Relaxed crystal structures

CsVF6 (R-3), relaxed in r2SCAN+U:
{"group": "R-3", "cell": {"a": 7.727, "c": 7.886}, "sites": [["Cs", "3b", 0, 0, 0.5], ["V", "3a", 0, 0, 0], ["F", "18f", 0.1579, 0.2074, 0.1317]]}

Cs2V2F11 (I4/mmm), relaxed in r2SCAN+U:
{"group": "I4/mmm", "cell": {"a": 7.001, "c": 12.164}, "sites": [["Cs", "4c", 0, 0.5, 0], ["V", "4e", 0, 0, 0.164], ["F", "2a", 0, 0, 0], ["F", "4e", 0, 0, 0.3056], ["F", "16m", 0.1807, 0.1807, 0.1454]]}

CsV2F7 (P2/c), relaxed in r2SCAN+U:
{"group": "P2/c", "cell": {"a": 10.435, "b": 5.413, "c": 5.457, "beta": 89.66}, "sites": [["Cs", "2f", 0.5, 0.7431, 0.25], ["V", "4g", 0.1848, 0.2498, 0.2505], ["F", "2e", 0, 0.2749, 0.25], ["F", "4g", 0.3644, 0.2325, 0.2522], ["F", "4g", 0.1962, 0.5478, 0.443], ["F", "4g", 0.1779, 0.9527, 0.0583]]}

NaV2F6 (P2/c), relaxed in r2SCAN+U:
{"group": "P2/c", "cell": {"a": 7.753, "b": 5.503, "c": 5.503, "beta": 88.73}, "sites": [["Na", "2f", 0.5, 0.7581, 0.25], ["V", "4g", 0.2428, 0.2507, 0.2617], ["F", "2e", 0, 0.326, 0.25], ["F", "2f", 0.5, 0.1751, 0.25], ["F", "4g", 0.303, 0.5441, 0.4676], ["F", "4g", 0.2326, 0.9397, 0.0689]]}

NaV2F6 (P4/nbm), relaxed in r2SCAN+U:
{"group": "P4/nbm", "origin": 2, "cell": {"a": 5.507, "c": 7.911}, "sites": [["Na", "2d", 0.75, 0.25, 0.5], ["V", "4g", 0.25, 0.25, 0.2444], ["F", "2a", 0.25, 0.25, 0], ["F", "2b", 0.25, 0.25, 0.5], ["F", "8m", 0.0598, 0.9402, 0.2704]]}

NaV2F6 (P4/n), relaxed in PBE+U:
{"group": "P4/n", "origin": 2, "cell": {"a": 5.606, "c": 8.053}, "sites": [["Na", "2a", 0.25, 0.75, 0], ["V", "2c", 0.25, 0.25, 0.2536], ["V", "2c", 0.25, 0.25, 0.7425], ["F", "2c", 0.25, 0.25, 0.0041], ["F", "2c", 0.25, 0.25, 0.4892], ["F", "8g", 0.0508, 0.5635, 0.7704]]}

NaV2F6 (Pc), relaxed in r2SCAN+U:
{"group": "Pc", "cell": {"a": 7.772, "b": 5.504, "c": 5.495, "beta": 88.76}, "sites": [["Na", "2a", 0.5, 0.7602, 0.255], ["V", "2a", 0.2422, 0.2506, 0.2639], ["V", "2a", 0.7564, 0.2509, 0.2431], ["F", "2a", -0.0008, 0.3207, 0.2647], ["F", "2a", 0.4993, 0.178, 0.2517], ["F", "2a", 0.2993, 0.5489, 0.4686], ["F", "2a", 0.6968, 0.5423, 0.0405], ["F", "2a", 0.235, 0.9376, 0.0708], ["F", "2a", 0.7661, 0.9412, 0.4324]]}
